Relaxed point defects in YOF (R-3m)

Each is one defect in a periodic cell, named by the atoms that it adds and removes. Nearby atoms may have rearranged, and its site needn't be the most stable one. Unless it was free, the lattice is the bulk crystal's, which may come from another functional.

One interstitial H atom (F44HO44Y44, charge +1), loosely relaxed in r2SCAN:
133
Lattice="-1.8983 -1.096 12.6031 -11.3899 2.192 -6.3016 3.7966 -10.9599 -6.3016" pbc="T T T"
O -7.598 -8.765 -10.302
O -5.698 -7.672 -8.563
O -7.591 -4.392 -8.586
Y -7.606 -8.775 -8.032
Y -3.79 -8.773 -8.033
Y -5.694 -5.468 -8.03
F -1.893 -9.871 -6.99
F -7.592 -6.578 -6.952
F -3.795 -6.578 -6.955
F -9.492 -3.283 -6.985
F -7.613 -8.782 -5.605
F -3.781 -8.784 -5.609
F 0.002 -8.77 -5.614
F -9.529 -5.462 -5.624
F -1.868 -5.459 -5.621
F -5.691 -5.443 -5.611
F -7.595 -2.168 -5.621
F -9.492 1.105 -5.616
H -5.703 -7.675 -5.298
Y -1.895 -9.869 -4.572
Y 1.897 -9.865 -4.566
Y 0.034 -6.578 -4.568
Y -7.73 -6.492 -4.588
Y -3.665 -6.493 -4.589
Y -9.517 -3.255 -4.572
Y -5.696 -3.274 -4.574
Y -7.597 0.008 -4.568
O -5.696 -7.664 -4.325
O -1.872 -7.654 -4.013
O 1.909 -7.674 -4.01
O -7.626 -4.359 -4.017
O -3.766 -4.362 -4.01
O -9.502 -1.085 -4.015
O -5.698 -1.09 -4.008
O -5.694 -9.786 -2.352
O -7.529 -6.608 -2.353
O -3.862 -6.611 -2.353
O -1.912 -9.856 -2.303
O 1.897 -9.859 -2.286
O -0.001 -6.576 -2.29
O -9.494 -3.287 -2.294
O -5.695 -3.299 -2.305
O -1.895 -3.283 -2.288
O -11.39 0.002 -2.289
O -7.598 0.001 -2.291
O -3.795 -0.001 -2.29
Y -9.491 -7.673 -1.735
Y -1.901 -7.678 -1.74
Y 1.892 -7.666 -1.742
Y -7.588 -4.377 -1.741
Y -3.802 -4.377 -1.738
Y 0.003 -4.38 -1.733
Y -9.494 -1.101 -1.745
Y -5.695 -1.098 -1.736
Y -1.896 -1.091 -1.732
Y -5.696 -7.669 -1.632
F -7.588 -8.761 -0.673
F -3.803 -8.763 -0.676
F -0.018 -8.766 -0.691
F -9.454 -5.497 -0.712
F -5.693 -5.482 -0.677
F -1.933 -5.499 -0.716
F -7.586 -2.204 -0.692
F -3.8 -2.199 -0.693
F 0.007 -2.178 -0.69
F -9.496 1.09 -0.658
F -0.004 -10.954 0.69
F -9.487 -7.672 0.686
F -5.698 -7.671 0.675
F -1.91 -7.67 0.683
F -7.587 -4.393 0.683
F -3.798 -4.385 0.683
F -0.023 -4.381 0.673
F -9.487 -1.135 0.681
F -5.695 -1.099 0.688
F -1.901 -1.091 0.684
Y -3.797 -8.772 1.75
Y -0.039 -8.763 1.736
Y -9.479 -5.488 1.738
Y -1.908 -5.476 1.734
Y -11.396 -2.222 1.738
Y -7.575 -2.225 1.739
Y -3.797 -2.189 1.736
Y -0.009 -2.183 1.733
Y -9.49 0.942 1.716
Y -7.604 -8.774 1.757
Y -5.692 -5.474 1.751
O -5.7 -9.856 2.299
O -1.91 -9.863 2.301
O 1.87 -9.84 2.292
O -7.586 -6.583 2.3
O -3.803 -6.578 2.292
O -0.009 -6.569 2.29
O -9.486 -3.299 2.299
O -5.688 -3.296 2.301
O -1.902 -3.284 2.292
O -11.387 -0.033 2.295
O -7.595 -0.035 2.293
O -3.798 0.004 2.294
O -3.8 -8.766 4.02
O 0 -8.766 4.013
O -5.691 -5.482 4.023
O -1.902 -5.478 4.006
O -11.388 -2.191 4.016
O -7.592 -2.189 4.015
O -3.798 -2.186 4.011
Y -1.896 -9.863 4.575
Y -3.788 -6.57 4.561
Y -0.003 -6.573 4.563
Y -9.491 -3.289 4.57
Y -5.692 -3.282 4.577
Y -1.9 -3.287 4.567
Y -11.395 0.004 4.567
Y -7.588 0.003 4.567
Y -3.803 0.004 4.568
F 0.011 -10.956 5.612
F -1.894 -7.671 5.619
F -7.594 -4.369 5.616
F -3.794 -4.375 5.621
F -0.004 -4.387 5.617
F -9.493 -1.052 5.59
F -5.701 -1.082 5.615
F -1.909 -1.094 5.614
F 0.021 -6.588 6.979
F -5.694 -3.278 6.995
F -1.893 -3.28 6.993
F -7.6 0.006 6.988
Y -3.775 -4.35 8.039
Y -5.698 -1.091 8.039
Y -1.899 -1.091 8.032
O -1.895 -5.485 8.595
O -3.791 -2.177 8.598
O -1.886 -1.084 10.303

One interstitial H atom (F44HO44Y44, charge -1), relaxed in r2SCAN:
133
Lattice="-1.8983 -1.096 12.6031 -11.3899 2.192 -6.3016 3.7966 -10.9599 -6.3016" pbc="T T T"
O -7.594 -8.766 -10.308
O -5.696 -7.673 -8.588
O -7.592 -4.385 -8.593
Y -7.593 -8.769 -8.039
Y -3.789 -8.783 -8.035
Y -5.692 -5.477 -8.027
F -1.905 -9.859 -6.978
F -7.599 -6.578 -6.994
F -3.798 -6.583 -6.989
F -9.481 -3.3 -6.987
F -7.58 -8.76 -5.623
F -3.804 -8.784 -5.617
F 0.002 -8.761 -5.612
F -9.494 -5.484 -5.622
F -5.706 -5.486 -5.625
F -1.891 -5.486 -5.624
F -7.601 -2.196 -5.623
F -9.502 1.109 -5.614
Y -5.694 -9.867 -4.556
Y -1.897 -9.872 -4.571
Y 1.896 -9.866 -4.574
Y -7.587 -6.559 -4.564
Y -3.798 -6.606 -4.573
Y -0.008 -6.561 -4.566
Y -9.477 -3.292 -4.567
Y -7.619 0.015 -4.572
Y -5.631 -3.25 -4.513
O -5.702 -7.679 -4.006
O -1.895 -7.681 -4.011
O 1.9 -7.671 -4.013
O -3.798 -4.481 -4.046
O -7.591 -4.382 -4.014
O -9.502 -1.097 -4.009
O -5.78 -1.046 -4.043
H -3.796 -2.19 -3.152
O -5.695 -9.861 -2.284
O -1.901 -9.863 -2.291
O 1.896 -9.865 -2.293
O -7.598 -6.585 -2.289
O -3.797 -6.571 -2.288
O 0.004 -6.584 -2.295
O -9.499 -3.288 -2.294
O -5.781 -3.337 -2.255
O -1.813 -3.336 -2.257
O -11.389 0 -2.289
O -7.591 -0.003 -2.285
O -3.794 0.097 -2.254
Y -3.796 -4.31 -1.787
Y -5.63 -1.133 -1.786
Y -1.96 -1.133 -1.786
Y -9.498 -7.689 -1.735
Y -5.687 -7.659 -1.73
Y -1.908 -7.659 -1.736
Y 1.898 -7.678 -1.739
Y -7.619 -4.401 -1.727
Y 0.027 -4.398 -1.728
Y -9.477 -1.094 -1.735
F -7.591 -8.764 -0.677
F -3.796 -8.762 -0.684
F -0.001 -8.763 -0.691
F -9.505 -5.488 -0.675
F -5.695 -5.489 -0.675
F -1.897 -5.491 -0.68
F -7.605 -2.188 -0.675
F 0.01 -2.188 -0.675
F -9.494 1.093 -0.683
F -3.796 -2.191 -0.623
F 0.002 -10.949 0.676
F -9.485 -7.67 0.695
F -5.694 -7.675 0.692
F -1.898 -7.676 0.686
F -7.599 -4.389 0.691
F -3.794 -4.386 0.685
F 0.006 -4.388 0.688
F -9.497 -1.093 0.69
F -5.699 -1.094 0.687
F -1.897 -1.094 0.687
Y -7.592 -8.761 1.742
Y -3.786 -8.78 1.738
Y -0.008 -8.78 1.732
Y -9.492 -5.478 1.74
Y -5.687 -5.482 1.726
Y -1.9 -5.481 1.724
Y -11.404 -2.193 1.737
Y -7.594 -2.188 1.727
Y -3.795 -2.192 1.743
Y -0.008 -2.192 1.731
O -5.699 -9.855 2.297
O -1.898 -9.868 2.289
O 1.904 -9.854 2.291
O -7.591 -6.573 2.296
O -3.793 -6.576 2.293
O 0 -6.578 2.286
O -9.492 -3.288 2.292
O -5.696 -3.288 2.287
O -1.898 -3.289 2.296
O -11.382 0 2.296
O -7.595 -0.001 2.297
O -3.797 0 2.295
O -3.8 -8.759 4.013
O 0.007 -8.761 4.007
O -5.694 -5.48 4.008
O -1.897 -5.478 4.007
O -11.378 -2.191 4.012
O -7.593 -2.191 4.008
O -3.795 -2.191 4.017
Y -1.897 -9.835 4.574
Y -3.798 -6.568 4.573
Y -0.001 -6.572 4.559
Y -9.483 -3.288 4.573
Y -5.696 -3.287 4.56
Y -1.898 -3.291 4.577
Y -11.404 0.004 4.569
Y -7.591 0.002 4.579
Y -3.804 0.003 4.577
F 0.012 -10.953 5.627
F -1.891 -7.656 5.618
F -7.594 -4.386 5.617
F -3.793 -4.386 5.617
F 0.006 -4.387 5.613
F -9.497 -1.093 5.616
F -5.697 -1.092 5.618
F -1.892 -1.091 5.612
F -5.694 -3.286 6.926
F 0.002 -6.573 6.988
F -1.887 -3.291 6.978
F -7.596 0.012 6.983
Y -1.872 -1.078 8.03
Y -3.861 -4.346 8.089
Y -5.695 -1.169 8.09
O -1.901 -5.477 8.589
O -3.71 -2.142 8.559
O -1.9 -1.097 10.318

One interstitial H atom (F44HO44Y44, atomic moments summing to 0.7 μB), relaxed in r2SCAN:
133
Lattice="-1.8983 -1.096 12.6031 -11.3899 2.192 -6.3016 3.7966 -10.9599 -6.3016" pbc="T T T"
O -7.593 -8.767 -10.311
O -5.695 -7.672 -8.593
O -7.593 -4.385 -8.593
Y -7.593 -8.769 -8.038
Y -3.796 -8.769 -8.038
Y -5.694 -5.48 -8.037
F -1.899 -9.863 -6.987
F -7.593 -6.577 -6.987
F -3.796 -6.577 -6.987
F -9.488 -3.291 -6.987
F -7.59 -8.767 -5.617
F -3.797 -8.772 -5.617
F 0 -8.767 -5.616
F -9.492 -5.48 -5.616
F -5.696 -5.481 -5.616
F -1.897 -5.481 -5.616
F -7.595 -2.192 -5.616
F -9.494 1.098 -5.616
Y -5.694 -9.866 -4.565
Y -1.897 -9.866 -4.566
Y 1.898 -9.864 -4.567
Y -7.592 -6.575 -4.566
Y -3.796 -6.588 -4.569
Y 0 -6.575 -4.565
Y -9.491 -3.288 -4.566
Y -5.692 -3.286 -4.565
Y -7.603 0.006 -4.569
O -5.696 -7.674 -4.009
O -1.898 -7.674 -4.009
O 1.899 -7.672 -4.01
O -7.593 -4.383 -4.01
O -3.797 -4.406 -4.019
O -9.495 -1.096 -4.01
O -5.714 -1.085 -4.019
H -3.797 -2.192 -3.151
O -5.694 -9.864 -2.29
O -1.898 -9.864 -2.292
O 1.899 -9.864 -2.292
O -7.594 -6.578 -2.291
O -3.796 -6.575 -2.291
O 0.002 -6.578 -2.292
O -9.493 -3.288 -2.293
O -5.714 -3.3 -2.282
O -1.879 -3.299 -2.282
O -11.39 0 -2.292
O -7.592 -0.001 -2.292
O -3.796 0.022 -2.283
Y -9.492 -7.674 -1.735
Y -5.695 -7.672 -1.735
Y -1.898 -7.672 -1.735
Y 1.9 -7.674 -1.736
Y -7.603 -4.39 -1.732
Y -3.797 -4.381 -1.737
Y 0.01 -4.39 -1.732
Y -9.491 -1.096 -1.735
Y -5.691 -1.098 -1.737
Y -1.901 -1.098 -1.737
F -7.594 -8.768 -0.685
F -3.796 -8.767 -0.686
F 0.001 -8.768 -0.686
F -9.495 -5.481 -0.684
F -5.695 -5.481 -0.685
F -1.898 -5.482 -0.685
F -7.595 -2.191 -0.685
F -3.797 -2.193 -0.662
F 0.002 -2.192 -0.685
F -9.491 1.095 -0.685
F 0 -10.958 0.685
F -9.492 -7.671 0.686
F -5.696 -7.671 0.686
F -1.898 -7.673 0.686
F -7.595 -4.385 0.685
F -3.796 -4.388 0.685
F 0.001 -4.385 0.686
F -9.492 -1.096 0.686
F -5.698 -1.094 0.685
F -1.896 -1.094 0.685
Y -7.595 -8.766 1.736
Y -3.797 -8.768 1.735
Y 0 -8.768 1.735
Y -9.492 -5.479 1.737
Y -5.695 -5.48 1.734
Y -1.899 -5.48 1.735
Y -11.39 -2.192 1.736
Y -7.594 -2.192 1.735
Y -3.797 -2.192 1.738
Y -0.002 -2.192 1.735
O -5.697 -9.862 2.292
O -1.899 -9.865 2.291
O 1.9 -9.862 2.292
O -7.594 -6.575 2.292
O -3.797 -6.576 2.292
O -0.001 -6.576 2.291
O -9.492 -3.288 2.292
O -5.695 -3.288 2.29
O -1.899 -3.288 2.292
O -11.388 0 2.293
O -7.594 0 2.293
O -3.796 0 2.292
O -3.797 -8.766 4.01
O 0.001 -8.766 4.009
O -5.695 -5.48 4.009
O -1.898 -5.48 4.009
O -11.387 -2.192 4.01
O -7.592 -2.192 4.009
O -3.796 -2.192 4.011
Y -1.898 -9.853 4.569
Y -3.798 -6.574 4.566
Y -0.001 -6.574 4.565
Y -9.489 -3.288 4.566
Y -5.695 -3.288 4.564
Y -1.898 -3.288 4.567
Y -11.39 0 4.566
Y -7.593 0 4.567
Y -3.796 0 4.567
F 0.001 -10.959 5.616
F -1.898 -7.669 5.616
F -7.596 -4.386 5.617
F -3.793 -4.386 5.617
F 0.001 -4.384 5.616
F -9.492 -1.096 5.616
F -5.695 -1.092 5.617
F -1.897 -1.095 5.616
F -0.001 -6.575 6.988
F -5.695 -3.287 6.964
F -1.897 -3.288 6.987
F -7.594 0.002 6.988
Y -3.8 -4.382 8.038
Y -5.695 -1.099 8.038
Y -1.888 -1.09 8.034
O -1.899 -5.479 8.593
O -3.777 -2.18 8.584
O -1.899 -1.097 10.312

One interstitial Cu atom (CuF18O18Y18, net moment 1 μB), relaxed in r2SCAN with the lattice free:
55
Lattice="5.7204 1.0986 6.3335 5.7204 -1.0986 -6.3335 0 6.6253 -19.0065" pbc="T T T"
O 5.698 5.573 -23.041
Y 5.807 5.539 -20.66
F 9.536 5.556 -18.403
F 1.868 5.534 -18.285
F 5.762 5.534 -18.285
Y 3.815 4.409 -17.242
Y 7.645 4.4 -17.244
O 5.715 3.31 -16.702
O 3.815 6.613 -16.706
O 7.652 6.672 -16.707
Cu 9.536 5.887 -15.862
O 3.815 4.414 -14.962
O 7.538 4.397 -14.931
Y 5.704 3.294 -14.408
Y 3.815 6.609 -14.423
Y 7.544 6.638 -14.326
F 1.926 5.523 -13.337
F 5.704 5.523 -13.337
F 9.536 5.538 -13.243
F 1.889 3.301 -11.994
F 5.741 3.301 -11.994
F 9.536 3.305 -11.995
Y 3.815 2.172 -10.935
Y 7.621 2.24 -10.941
Y 5.706 5.499 -10.91
O 5.732 1.097 -10.376
O 3.815 4.309 -10.418
O 7.636 4.409 -10.368
O 3.815 2.208 -8.658
O 7.636 2.198 -8.656
O 5.813 5.495 -8.597
Y 5.721 1.133 -8.112
Y 7.646 4.393 -8.074
Y 3.815 4.457 -8.11
F 1.914 3.297 -7.043
F 5.716 3.297 -7.043
F 9.536 3.28 -7.014
F 1.909 1.135 -5.67
F 5.721 1.135 -5.67
F 9.536 1.07 -5.657
Y 3.815 0.173 -4.741
Y 7.627 -0.003 -4.579
Y 5.73 3.339 -4.608
O 3.815 2.247 -4.049
O 7.619 2.196 -4.042
O 3.815 0.024 -2.279
O 7.648 0.004 -2.302
O 5.715 3.297 -2.322
Y 3.815 2.199 -1.753
Y 7.63 2.232 -1.778
F 1.881 1.104 -0.68
F 5.749 1.104 -0.68
F 9.536 1.147 -0.719
Y 5.724 1.096 1.754
O 5.702 1.102 4.031

One O vacancy (F22O21Y22), relaxed in r2SCAN:
65
Lattice="7.5933 -6.576 0 1.8983 7.672 6.3016 -11.3899 -17.5359 -6.3016" pbc="T T T"
F -3.8 -21.956 -5.611
Y -3.799 -19.729 -4.574
Y -9.481 -16.43 -4.574
Y -5.692 -16.437 -4.572
O -3.794 -17.543 -4.012
O 0.001 -17.532 -4.013
O -9.49 -14.245 -4.023
O -5.697 -14.244 -4.012
O -5.697 -16.442 -2.302
O -1.9 -16.44 -2.293
O -7.598 -13.15 -2.302
O -3.801 -13.143 -2.293
O 0 -13.147 -2.303
O -5.695 -9.861 -2.303
O -1.9 -9.85 -2.313
Y -5.7 -14.247 -1.743
Y -1.899 -14.246 -1.74
Y -7.597 -10.959 -1.742
Y -3.8 -10.952 -1.745
Y 0.002 -10.955 -1.747
Y 3.798 -10.962 -1.749
Y -5.694 -7.67 -1.75
Y -1.901 -7.672 -1.721
F -3.811 -15.337 -0.697
F -1.896 -12.062 -0.687
F 1.904 -12.051 -0.706
F -5.712 -12.034 -0.684
F -7.581 -8.758 -0.697
F -3.792 -8.767 -0.691
F -0.003 -8.765 -0.687
F 3.809 -8.759 -0.683
F -1.907 -5.485 -0.687
F 1.886 -5.493 -0.711
F -3.794 -10.958 0.674
F 0.003 -10.958 0.674
F -5.67 -7.654 0.66
F -1.898 -7.674 0.714
F 1.895 -7.673 0.675
F 5.73 -7.649 0.692
F -3.801 -4.382 0.675
F 0 -4.414 0.663
F 3.764 -4.368 0.656
F 1.855 -1.073 0.691
Y 0 -8.768 1.733
Y 3.796 -8.766 1.728
Y -5.692 -5.476 1.725
Y -1.9 -5.482 1.733
Y 1.891 -5.48 1.724
Y 5.678 -5.471 1.727
Y -0.003 -2.205 1.732
Y 3.789 -2.186 1.726
O -0.001 -6.578 2.296
O 3.79 -6.572 2.278
O -1.9 -3.29 2.282
O 1.895 -3.287 2.285
O 5.683 -3.284 2.278
O 3.796 0.005 2.279
O 3.799 -2.187 4.003
O 7.588 -2.196 3.998
O -1.883 1.089 3.981
O 1.878 1.084 3.981
Y 3.791 0 4.553
Y 7.592 -0.001 4.561
Y 1.893 3.285 4.552
F 1.893 5.462 5.606
